Relaxed structures from a DFT study of trifluoroacetylacetone (enol) adsorbed on hydroxylated monoclinic HfO2(-111), with 2.3 terminal OH and 2.3 bridging OH per nm²

They can include metastable forms and reference structures, such as a clean host or a free molecule. Learned potentials proposed many of the starting structures, and made any amorphous part.

A slab (C5F3H17Hf36O80), relaxed in r2SCAN+rVV10 with the first 45 atoms held:
141
Lattice="11.8704 0 0 -4.9449 11.0328 0 0 0 32" pbc="T T F"
H 5.751 0.775 5.004
H 0.148 4.439 5
H 6.411 8.122 5.001
O 6.536 0.742 5.556
O 0.933 4.409 5.553
O 7.196 8.091 5.554
H 7.313 2.317 5.789
H 1.708 5.995 5.787
H -3.897 9.674 5.787
O 7.827 3.063 6.194
O 2.221 6.74 6.193
O -3.384 10.418 6.194
O 10.59 0.437 6.717
O 4.985 4.115 6.717
O -0.62 7.793 6.717
O 4.18 0.523 6.891
O -1.425 4.201 6.891
O 4.84 7.878 6.891
O 1.743 1.992 7.309
Hf 9.5 2.307 7.263
O 8.008 5.67 7.308
Hf 3.895 5.984 7.263
O 2.403 9.348 7.307
Hf -1.71 9.662 7.263
Hf 6.26 0.164 7.485
O 8.253 0.694 7.528
Hf 3.756 2.563 7.468
Hf 0.655 3.841 7.484
O 2.648 4.372 7.528
Hf -1.849 6.241 7.467
Hf 6.92 7.519 7.484
O -2.957 8.05 7.527
Hf 4.416 9.918 7.467
Hf 0.508 0.409 7.787
Hf 6.774 4.087 7.787
Hf 1.168 7.764 7.787
O 5.817 2.115 8.188
O 0.213 5.793 8.187
O 6.478 9.47 8.187
O -0.555 2.245 8.378
O 5.71 5.923 8.378
O 0.104 9.6 8.378
O 8.502 3.201 8.729
O 2.897 6.879 8.728
O -2.708 10.556 8.728
O 3.699 2.763 9.431
O -1.904 6.441 9.432
O 4.359 10.12 9.442
O 6.621 0.143 9.797
O 1.009 3.828 9.78
O 7.267 7.519 9.807
O 0.205 0.294 9.941
O 6.468 3.979 9.945
O 0.862 7.652 9.937
Hf 5.502 1.978 10.293
Hf -0.109 5.65 10.292
Hf 6.128 9.345 10.317
Hf -0.27 2.277 10.543
Hf 0.392 9.631 10.54
O 4.227 0.413 10.599
O -1.381 4.091 10.604
Hf 5.991 5.965 10.592
O 4.878 7.765 10.62
O 9.63 1.676 10.681
Hf 8.51 3.493 10.745
O 4.02 5.357 10.686
O -1.595 9.036 10.665
Hf -2.688 10.865 10.733
Hf 2.911 7.167 10.76
Hf 8.38 0.11 11.014
Hf 2.756 3.793 10.975
Hf -2.844 7.461 10.967
O 1.767 1.798 11.338
O 8.038 5.475 11.335
O 2.417 9.141 11.359
O 7.241 1.952 11.502
O 1.628 5.626 11.505
O -3.971 9.315 11.532
O 4.541 2.995 11.835
O -1.053 6.678 11.845
O 5.208 10.329 11.896
O -0.275 2.557 12.568
O 5.992 6.231 12.63
O 0.335 9.861 12.576
O 8.808 3.533 12.905
O 3.2 7.182 12.947
O -2.383 10.891 12.884
O 2.413 3.649 13.067
O -3.174 7.336 13.072
O 3.064 11.024 13.09
Hf 1.47 1.694 13.493
Hf 7.731 5.343 13.478
Hf 2.107 9.024 13.488
O 5.583 1.371 13.724
O -0.013 5.075 13.746
Hf -3.618 9.304 13.667
Hf 7.584 1.925 13.791
Hf 4.489 3.207 13.797
Hf 1.992 5.595 13.787
Hf -1.116 6.878 13.807
O 0.268 0.098 13.927
O 6.293 8.737 13.87
Hf 5.142 10.581 13.929
Hf -1.265 3.471 14.032
O 6.501 3.749 13.963
O 0.885 7.444 14.03
Hf -0.604 10.831 14.035
Hf 4.981 7.171 14.197
O 9.648 1.597 14.389
O 4.048 5.194 14.382
O -1.65 8.936 14.452
O 3.862 9.039 14.488
O 3.252 1.655 14.579
O -2.342 5.342 14.572
O 0.415 2.705 15.092
O 6.754 6.279 15.083
O 1.052 10.057 15.105
H 0.932 3.454 15.491
H 1.576 10.807 15.493
O 7.281 1.339 15.72
O 1.72 5 15.73
H 7.181 6.749 15.803
O -3.913 9.089 15.908
H 2.561 4.888 16.182
H 7.121 9.563 16.156
O 5.652 10.345 16.162
H 8.061 1.361 16.281
O 4.722 7.453 16.332
H -3.189 9.382 16.47
H 2.221 6.923 17.22
C 4.066 7.951 17.279
C 5.022 10.279 17.267
F 9.781 1.615 17.46
C 4.26 9.263 17.798
C 3.036 7.087 17.934
C 10.166 0.509 18.124
H 3.464 6.106 18.148
F 11.474 0.647 18.403
H 3.756 9.483 18.727
H 2.629 7.524 18.842
F 9.504 0.494 19.289

A slab (C5F3H17Hf36O80), relaxed in r2SCAN+rVV10 with the first 45 atoms held:
141
Lattice="11.8704 0 0 -4.9449 11.0328 0 0 0 32" pbc="T T F"
H 5.751 0.775 5.004
H 0.148 4.439 5
H 6.411 8.122 5.001
O 6.536 0.742 5.556
O 0.933 4.409 5.553
O 7.196 8.091 5.554
H 7.313 2.317 5.789
H 1.708 5.995 5.787
H -3.897 9.674 5.787
O 7.827 3.063 6.194
O 2.221 6.74 6.193
O -3.384 10.418 6.194
O 10.59 0.437 6.717
O 4.985 4.115 6.717
O -0.62 7.793 6.717
O 4.18 0.523 6.891
O -1.425 4.201 6.891
O 4.84 7.878 6.891
O 1.743 1.992 7.309
Hf 9.5 2.307 7.263
O 8.008 5.67 7.308
Hf 3.895 5.984 7.263
O 2.403 9.348 7.307
Hf -1.71 9.662 7.263
Hf 6.26 0.164 7.485
O 8.253 0.694 7.528
Hf 3.756 2.563 7.468
Hf 0.655 3.841 7.484
O 2.648 4.372 7.528
Hf -1.849 6.241 7.467
Hf 6.92 7.519 7.484
O -2.957 8.05 7.527
Hf 4.416 9.918 7.467
Hf 0.508 0.409 7.787
Hf 6.774 4.087 7.787
Hf 1.168 7.764 7.787
O 5.817 2.115 8.188
O 0.213 5.793 8.187
O 6.478 9.47 8.187
O -0.555 2.245 8.378
O 5.71 5.923 8.378
O 0.104 9.6 8.378
O 8.502 3.201 8.729
O 2.897 6.879 8.728
O -2.708 10.556 8.728
O 3.701 2.767 9.431
O -1.903 6.447 9.431
O 4.361 10.125 9.44
O 6.622 0.144 9.797
O 1.011 3.83 9.779
O 7.27 7.521 9.806
O 0.205 0.296 9.943
O 6.468 3.981 9.944
O 0.862 7.654 9.938
Hf 5.503 1.979 10.292
Hf -0.109 5.652 10.291
Hf 6.131 9.344 10.315
Hf -0.268 2.279 10.542
Hf 0.392 9.633 10.544
O 4.227 0.414 10.594
O -1.383 4.092 10.593
Hf 5.993 5.968 10.589
O 4.876 7.765 10.605
O 9.633 1.675 10.693
Hf 8.511 3.494 10.745
O 4.024 5.358 10.691
O -1.593 9.037 10.672
Hf -2.688 10.866 10.734
Hf 2.911 7.168 10.759
Hf 8.379 0.11 11.013
Hf 2.758 3.796 10.975
Hf -2.845 7.463 10.971
O 1.772 1.8 11.338
O 8.037 5.476 11.333
O 2.416 9.141 11.361
O 7.24 1.954 11.504
O 1.629 5.628 11.504
O -3.968 9.318 11.534
O 4.549 2.998 11.837
O -1.057 6.672 11.844
O 5.196 10.304 11.893
O -0.263 2.59 12.559
O 6.007 6.265 12.624
O 0.342 9.88 12.581
O 8.8 3.541 12.904
O 3.21 7.182 12.946
O -2.371 10.896 12.893
O 2.422 3.657 13.067
O -3.184 7.335 13.075
O 3.067 11.029 13.09
Hf 1.473 1.702 13.488
Hf 7.737 5.353 13.476
Hf 2.109 9.027 13.487
O 5.589 1.374 13.737
Hf -3.604 9.319 13.673
O 0.241 0.121 13.837
Hf 7.589 1.929 13.794
Hf 4.492 3.209 13.797
O 0.002 5.076 13.759
Hf 2 5.599 13.792
Hf -1.112 6.877 13.805
O 6.326 8.737 13.92
Hf 5.144 10.59 13.919
Hf -1.261 3.478 14.028
O 6.51 3.758 14.003
O 0.894 7.445 14.022
Hf -0.601 10.833 14.052
Hf 4.986 7.188 14.192
O 9.652 1.604 14.38
O 4.067 5.197 14.389
O -1.628 8.896 14.421
O 3.87 9.041 14.477
O 3.258 1.666 14.574
O -2.335 5.333 14.568
O 0.414 2.699 15.091
O 6.773 6.31 15.105
O 1.06 10.056 15.112
H 0.934 3.44 15.497
H 1.586 10.803 15.502
O 7.298 1.345 15.728
O 1.737 5.007 15.737
H 6.619 5.786 15.896
O -3.671 9.767 15.88
O 5.635 10.362 16.141
H 2.582 4.903 16.184
H 7.288 10.019 16.164
H 8.086 1.361 16.277
O 4.653 7.41 16.333
H -3.292 9.133 16.495
H 2.162 6.923 17.236
C 5.007 10.281 17.243
C 4.007 7.955 17.263
F 9.795 1.612 17.498
C 4.215 9.276 17.753
C 2.968 7.124 17.951
C 10.188 0.488 18.129
H 3.393 6.154 18.217
F 11.503 0.607 18.375
H 3.713 9.506 18.681
H 2.554 7.604 18.833
F 9.555 0.455 19.309

A slab (C5F3H17Hf36O80), relaxed in r2SCAN+rVV10 with the first 45 atoms held:
141
Lattice="11.8704 0 0 -4.9449 11.0328 0 0 0 32" pbc="T T F"
H 5.751 0.775 5.004
H 0.148 4.439 5
H 6.411 8.122 5.001
O 6.536 0.742 5.556
O 0.933 4.409 5.553
O 7.196 8.091 5.554
H 7.313 2.317 5.789
H 1.708 5.995 5.787
H -3.897 9.674 5.787
O 7.827 3.063 6.194
O 2.221 6.74 6.193
O -3.384 10.418 6.194
O 10.59 0.437 6.717
O 4.985 4.115 6.717
O -0.62 7.793 6.717
O 4.18 0.523 6.891
O -1.425 4.201 6.891
O 4.84 7.878 6.891
O 1.743 1.992 7.309
Hf 9.5 2.307 7.263
O 8.008 5.67 7.308
Hf 3.895 5.984 7.263
O 2.403 9.348 7.307
Hf -1.71 9.662 7.263
Hf 6.26 0.164 7.485
O 8.253 0.694 7.528
Hf 3.756 2.563 7.468
Hf 0.655 3.841 7.484
O 2.648 4.372 7.528
Hf -1.849 6.241 7.467
Hf 6.92 7.519 7.484
O -2.957 8.05 7.527
Hf 4.416 9.918 7.467
Hf 0.508 0.409 7.787
Hf 6.774 4.087 7.787
Hf 1.168 7.764 7.787
O 5.817 2.115 8.188
O 0.213 5.793 8.187
O 6.478 9.47 8.187
O -0.555 2.245 8.378
O 5.71 5.923 8.378
O 0.104 9.6 8.378
O 8.502 3.201 8.729
O 2.897 6.879 8.728
O -2.708 10.556 8.728
O 3.7 2.766 9.432
O -1.905 6.442 9.433
O 4.359 10.117 9.442
O 6.622 0.145 9.795
O 1.008 3.827 9.781
O 7.267 7.518 9.809
O 0.207 0.294 9.941
O 6.468 3.98 9.943
O 0.862 7.652 9.938
Hf 5.503 1.979 10.293
Hf -0.11 5.651 10.293
Hf 6.128 9.345 10.321
Hf -0.269 2.276 10.544
Hf 0.393 9.634 10.539
O 4.226 0.416 10.594
O -1.379 4.09 10.614
Hf 5.99 5.964 10.59
O 4.878 7.766 10.629
O 9.629 1.679 10.673
Hf 8.511 3.489 10.742
O 4.019 5.358 10.682
O -1.593 9.036 10.669
Hf -2.687 10.865 10.735
Hf 2.908 7.167 10.757
Hf 8.38 0.113 11.015
Hf 2.757 3.792 10.977
Hf -2.845 7.463 10.971
O 1.769 1.799 11.341
O 8.042 5.472 11.332
O 2.418 9.14 11.359
O 7.24 1.954 11.503
O 1.629 5.626 11.503
O -3.965 9.313 11.535
O 4.552 3.005 11.838
O -1.059 6.677 11.847
O 5.214 10.351 11.889
O -0.277 2.535 12.572
O 5.994 6.21 12.627
O 0.346 9.889 12.57
O 8.794 3.531 12.903
O 3.198 7.176 12.944
O -2.389 10.899 12.888
O 2.417 3.647 13.07
O -3.194 7.317 13.082
O 3.066 11.027 13.089
Hf 1.47 1.687 13.5
Hf 7.742 5.337 13.463
Hf 2.096 9.029 13.486
O 5.587 1.379 13.73
O -0.007 5.066 13.738
Hf -3.614 9.301 13.676
Hf 7.585 1.923 13.803
Hf 4.491 3.206 13.8
Hf 1.988 5.59 13.79
Hf -1.119 6.876 13.809
O 6.266 8.713 13.787
Hf 5.142 10.576 13.927
O 0.281 0.074 13.972
Hf -1.264 3.466 14.032
O 6.512 3.763 14.04
O 0.885 7.44 14.019
Hf -0.609 10.83 14.042
Hf 4.958 7.184 14.162
O 9.649 1.596 14.385
O 4.06 5.193 14.391
O -1.625 8.924 14.379
O 3.852 9.042 14.48
O 3.256 1.661 14.575
O -2.336 5.323 14.566
O 0.412 2.704 15.092
O 6.808 6.353 15.124
O 1.051 10.056 15.101
H 0.929 3.449 15.498
H 1.576 10.801 15.499
O 7.29 1.325 15.727
O 1.719 5 15.731
H 7.567 7.856 15.787
H 6.593 5.767 15.857
O 7.906 8.783 15.862
H 7.104 9.297 16.098
O 5.632 10.314 16.131
H 2.557 4.894 16.191
H 8.068 1.341 16.29
O 4.709 7.409 16.305
C 5.02 10.246 17.239
H 2.234 6.874 17.288
C 4.076 7.911 17.273
F 9.766 1.58 17.436
C 4.266 9.223 17.779
C 3.08 7.035 17.965
C 10.169 0.476 18.1
H 3.521 6.055 18.155
F 11.472 0.626 18.368
H 3.776 9.439 18.716
H 2.712 7.464 18.894
F 9.51 0.456 19.267

A slab (C5F3H17Hf36O80), relaxed in r2SCAN+rVV10 with the first 45 atoms held:
141
Lattice="11.8704 0 0 -4.9449 11.0328 0 0 0 32" pbc="T T F"
H 5.751 0.775 5.004
H 0.148 4.439 5
H 6.411 8.122 5.001
O 6.536 0.742 5.556
O 0.933 4.409 5.553
O 7.196 8.091 5.554
H 7.313 2.317 5.789
H 1.708 5.995 5.787
H -3.897 9.674 5.787
O 7.827 3.063 6.194
O 2.221 6.74 6.193
O -3.384 10.418 6.194
O 10.59 0.437 6.717
O 4.985 4.115 6.717
O -0.62 7.793 6.717
O 4.18 0.523 6.891
O -1.425 4.201 6.891
O 4.84 7.878 6.891
O 1.743 1.992 7.309
Hf 9.5 2.307 7.263
O 8.008 5.67 7.308
Hf 3.895 5.984 7.263
O 2.403 9.348 7.307
Hf -1.71 9.662 7.263
Hf 6.26 0.164 7.485
O 8.253 0.694 7.528
Hf 3.756 2.563 7.468
Hf 0.655 3.841 7.484
O 2.648 4.372 7.528
Hf -1.849 6.241 7.467
Hf 6.92 7.519 7.484
O -2.957 8.05 7.527
Hf 4.416 9.918 7.467
Hf 0.508 0.409 7.787
Hf 6.774 4.087 7.787
Hf 1.168 7.764 7.787
O 5.817 2.115 8.188
O 0.213 5.793 8.187
O 6.478 9.47 8.187
O -0.555 2.245 8.378
O 5.71 5.923 8.378
O 0.104 9.6 8.378
O 8.502 3.201 8.729
O 2.897 6.879 8.728
O -2.708 10.556 8.728
O 3.702 2.77 9.433
O -1.907 6.438 9.43
O 4.359 10.12 9.444
O 6.623 0.148 9.8
O 1.009 3.82 9.778
O 7.265 7.52 9.808
O 0.209 0.295 9.943
O 6.469 3.98 9.944
O 0.861 7.653 9.937
Hf 5.503 1.981 10.294
Hf -0.107 5.646 10.288
Hf 6.123 9.348 10.325
Hf -0.267 2.274 10.545
Hf 0.393 9.636 10.535
O 4.224 0.418 10.588
O -1.377 4.088 10.616
Hf 5.99 5.966 10.589
O 4.875 7.766 10.63
O 9.629 1.679 10.676
Hf 8.511 3.489 10.741
O 4.022 5.355 10.684
O -1.595 9.037 10.667
Hf -2.687 10.865 10.735
Hf 2.905 7.162 10.759
Hf 8.385 0.113 11.024
Hf 2.757 3.792 10.98
Hf -2.845 7.464 10.965
O 1.771 1.799 11.345
O 8.043 5.472 11.33
O 2.414 9.141 11.359
O 7.239 1.959 11.509
O 1.626 5.616 11.492
O -3.97 9.312 11.541
O 4.55 3 11.847
O -1.055 6.679 11.834
O 5.22 10.344 11.901
O -0.277 2.527 12.576
O 6.007 6.229 12.627
O 0.334 9.898 12.564
O 8.799 3.54 12.904
O 3.182 7.153 12.932
O -2.389 10.896 12.888
O 8.012 0.007 13.094
O 2.415 3.648 13.079
O -3.176 7.324 13.075
Hf 1.472 1.686 13.501
Hf 7.745 5.342 13.46
Hf 2.084 9.026 13.477
O -0.01 5.064 13.717
Hf -3.631 9.303 13.675
O 5.59 1.391 13.758
Hf 7.587 1.929 13.809
Hf 4.489 3.212 13.81
Hf 1.99 5.588 13.806
Hf -1.106 6.869 13.79
O 6.287 8.718 13.852
O 0.286 0.081 13.997
Hf -1.264 3.469 14.028
O 6.516 3.77 14.04
O 0.876 7.441 14.001
Hf 5.137 10.578 13.957
Hf -0.607 10.837 14.043
Hf 4.943 7.183 14.158
O 9.652 1.615 14.399
O 4.064 5.197 14.386
O -1.622 8.939 14.434
O 3.851 9.02 14.405
O 3.253 1.659 14.581
O -2.332 5.336 14.572
O 0.416 2.714 15.104
O 6.805 6.332 15.138
O 1.051 10.058 15.092
H 0.933 3.461 15.505
H 1.583 10.8 15.487
O 7.326 1.293 15.733
O 1.69 5.039 15.738
H 7.56 7.685 15.722
H 6.563 5.721 15.845
O -3.819 8.557 15.803
H -2.914 8.368 16.085
O 5.417 10.325 16.098
H 8.14 1.2 16.235
H 2.456 5.071 16.318
O 4.665 7.392 16.265
H 0.111 0.792 17.234
C 5.833 10.071 17.246
C 5.039 7.688 17.436
C 5.592 8.847 17.939
C 11.535 0.117 17.965
F 5.723 5.498 17.976
F 3.643 5.992 18.33
C 4.888 6.489 18.383
H 10.832 0.696 18.573
H -4.525 10.743 18.636
H 5.9 8.818 18.975
F 5.172 6.744 19.664
